Relaxed structures: Im-3m Na(100) on P-6m2 NbN(10-12)

2 cells of Na(100) on 2 of NbN(10-12), with [011] along [10-1-1]; the film is strained by −0.3% and −1.0% in the plane and +1.4% along its normal. The learned potential PET-MAD placed the film on the substrate, for up to three pairs of terminations. DFT then relaxed up to 6 Å on each side of the interface, with the rest of the substrate held and the rest of the film rigid, and the same atoms of each slab alone.

The interface (N20Na12Nb20), relaxed in r2SCAN+rVV10:
52
Lattice="0 5.8588 0 -5.8961 0 0 0 0 36" pbc="T T F"
Nb -4.422 3.188 6.574
Nb -1.474 3.188 6.574
N -4.414 1.202 7.036
N -1.466 1.202 7.036
Nb -5.89 5.653 7.681
Nb -2.942 5.653 7.681
N -5.895 3.451 8.211
N -2.947 3.451 8.211
Nb -4.419 1.998 9.031
Nb -1.471 1.998 9.031
N -4.42 5.657 9.422
N -1.472 5.657 9.422
Nb -5.894 4.234 10.256
Nb -2.946 4.234 10.256
N -5.895 2.033 10.705
N -2.947 2.033 10.705
Nb -4.42 0.583 11.525
Nb -1.472 0.583 11.525
N -4.422 4.263 11.943
N -1.474 4.263 11.943
Nb -2.948 2.817 12.778
Nb 0 2.817 12.778
N -5.895 0.629 13.186
N -2.948 0.629 13.186
Nb -4.422 5.035 14.032
Nb -1.474 5.037 14.03
N -4.422 2.868 14.436
N -1.474 2.87 14.429
Nb -2.947 1.416 15.277
Nb 0 1.416 15.277
N -5.893 5.094 15.687
N -2.95 5.094 15.687
Nb -4.422 3.633 16.577
Nb -1.474 3.648 16.553
N -4.422 1.432 16.825
N -1.474 1.449 16.852
Nb -5.873 0.026 17.766
Nb -2.97 0.025 17.766
N -2.921 3.964 18.09
N -0.026 3.965 18.09
Na -1.473 2.422 19.251
Na -4.421 3.4 19.729
Na -1.47 4.964 20.669
Na -4.416 0.722 21.213
Na -1.466 1.644 23.14
Na -4.413 4.04 23.392
Na -4.413 1.342 25.598
Na -1.465 4.271 25.598
Na -1.473 1.331 27.705
Na -4.421 4.261 27.705
Na -4.42 1.335 29.841
Na -1.472 4.264 29.841

The strained slab of Im-3m Na(100) alone (Na12), relaxed in r2SCAN+rVV10:
12
Lattice="0 5.8588 0 -5.8961 0 0 0 0 24" pbc="T T F"
Na -1.462 1.356 6.45
Na -4.408 4.285 6.448
Na -4.412 1.355 8.674
Na -1.461 4.287 8.673
Na -1.464 1.356 10.849
Na -4.411 4.284 10.848
Na -4.41 1.357 13.073
Na -1.462 4.286 13.073
Na -1.471 1.346 15.179
Na -4.419 4.276 15.179
Na -4.417 1.349 17.316
Na -1.469 4.279 17.316

The interface (N20Na12Nb20), relaxed in r2SCAN+rVV10:
52
Lattice="0 5.8588 0 -5.8961 0 0 0 0 38.4" pbc="T T F"
N -5.895 4.335 7.443
N -2.947 4.335 7.443
Nb -4.418 3.319 8.174
Nb -1.47 3.319 8.174
N -4.42 1.232 8.668
N -1.472 1.232 8.668
Nb -5.892 5.672 9.271
Nb -2.944 5.672 9.271
N -5.893 3.436 9.899
N -2.945 3.436 9.899
Nb -4.42 1.98 10.668
Nb -1.472 1.98 10.668
N -4.421 5.666 11.028
N -1.473 5.666 11.028
Nb -5.895 4.237 11.882
Nb -2.947 4.237 11.882
N -2.948 2.031 12.338
N 0 2.031 12.338
Nb -4.422 0.592 13.146
Nb -1.474 0.592 13.146
N -4.422 4.263 13.563
N -1.474 4.263 13.563
Nb -2.95 2.822 14.39
Nb -0.001 2.822 14.39
N -2.949 0.623 14.817
N -0.002 0.623 14.817
Nb -4.424 5.041 15.657
Nb -1.477 5.039 15.659
N -4.425 2.879 16.056
N -1.477 2.875 16.057
Nb -2.954 1.418 16.887
Nb -0.003 1.417 16.888
N -2.952 5.092 17.345
N -0.006 5.09 17.343
Nb -4.424 3.631 18.171
Nb -1.479 3.608 18.179
N -4.431 1.496 18.5
N -1.479 1.471 18.469
Nb -0.019 0.042 19.325
Nb -2.954 0.06 19.328
Na -4.532 2.447 20.987
Na -1.591 3.757 21.322
Na -4.529 5.16 22.523
Na -1.579 0.963 22.726
Na -4.535 1.867 24.834
Na -1.588 4.227 24.986
Na -1.588 1.541 27.23
Na -4.536 4.47 27.23
Na -4.544 1.53 29.336
Na -1.596 4.46 29.336
Na -1.595 1.533 31.473
Na -4.543 4.463 31.473
